Relaxed structures from a DFT study of these cases:
- bis(ethylcyclopentadienyl)ruthenium adsorbed on a full inhibitor layer of benzoic acid (bound by PhCOOH + OH* → C7H5O2* + H2O; 0.7 per nm²) on methylated amorphous SiO2 (a model of SiOCH), with 2.8 Si-CH3 and 1.4 OH per nm²
- the reaction O-H* + Ru(EtCp)2 → O-Ru(EtCp)* + EtCpH (Ru(EtCp)2 = bis(ethylcyclopentadienyl)ruthenium) at a full inhibitor layer of benzoic acid (bound by PhCOOH + OH* → C7H5O2* + H2O; 0.7 per nm²) on methylated amorphous SiO2 (a model of SiOCH), with 2.8 Si-CH3 and 1.4 OH per nm²
- the reaction [C7H5O2]* + Ru(EtCp)2 → EtCp* + [C7H5O2]Ru(EtCp) (Ru(EtCp)2 = bis(ethylcyclopentadienyl)ruthenium) at a full inhibitor layer of benzoic acid (bound by PhCOOH + OH* → C7H5O2* + H2O; 0.7 per nm²) on methylated amorphous SiO2 (a model of SiOCH), with 2.8 Si-CH3 and 1.4 OH per nm²

They can include metastable forms and reference structures, such as a clean host or a free molecule. Learned potentials proposed many of the starting structures, and made any amorphous part.

A molecule (C14H14O2Ru), relaxed in r2SCAN+rVV10:
31
C14H14O2Ru
O -0.817 0.213 -0.76
C -0.251 -0.97 -0.545
O -0.089 -1.442 0.564
C 0.176 -1.681 -1.785
C 0.768 -2.939 -1.662
C 1.18 -3.628 -2.792
C 1.005 -3.065 -4.053
C 0.416 -1.813 -4.18
C 0.001 -1.121 -3.05
H 0.894 -3.354 -0.671
H 1.639 -4.604 -2.694
H 1.327 -3.604 -4.936
H 0.28 -1.375 -5.162
H -0.46 -0.147 -3.136
Ru -1.371 1.587 0.499
C -1.843 1.1 2.455
C -0.496 1.608 2.384
C 0.742 0.867 2.764
C 1.957 1.222 1.915
C -0.597 2.963 1.891
C -1.97 3.287 1.695
C -2.74 2.135 2.019
H -2.115 0.098 2.754
H 0.953 1.074 3.821
H 0.535 -0.201 2.677
H 2.23 2.273 2.016
H 1.755 1.02 0.862
H 2.818 0.625 2.214
H 0.236 3.615 1.676
H -2.353 4.214 1.297
H -3.811 2.044 1.922

A molecule (C14H14O2Ru), relaxed in r2SCAN+rVV10:
31
C14H14O2Ru
O -0.991 0.431 -0.966
C 0.182 0.866 -1.216
O 0.986 1.048 -0.241
C 0.6 1.152 -2.6
C 1.887 1.628 -2.853
C 2.277 1.897 -4.156
C 1.385 1.692 -5.204
C 0.102 1.218 -4.952
C -0.294 0.947 -3.652
H 2.561 1.779 -2.02
H 3.274 2.266 -4.358
H 1.692 1.903 -6.222
H -0.589 1.06 -5.772
H -1.286 0.577 -3.429
Ru -0.533 0.418 1.119
C -1.948 -0.6 2.318
C -0.61 -1.072 2.571
C -0.129 -2.473 2.408
C -0.355 -3.297 3.68
C 0.157 0.036 3.082
C -0.674 1.189 3.069
C -1.981 0.794 2.594
H -2.758 -1.193 1.92
H -0.65 -2.937 1.567
H 0.935 -2.461 2.156
H -1.415 -3.337 3.933
H 0.174 -2.857 4.527
H 0.004 -4.319 3.548
H 1.201 0.002 3.355
H -0.378 2.191 3.341
H -2.825 1.452 2.453
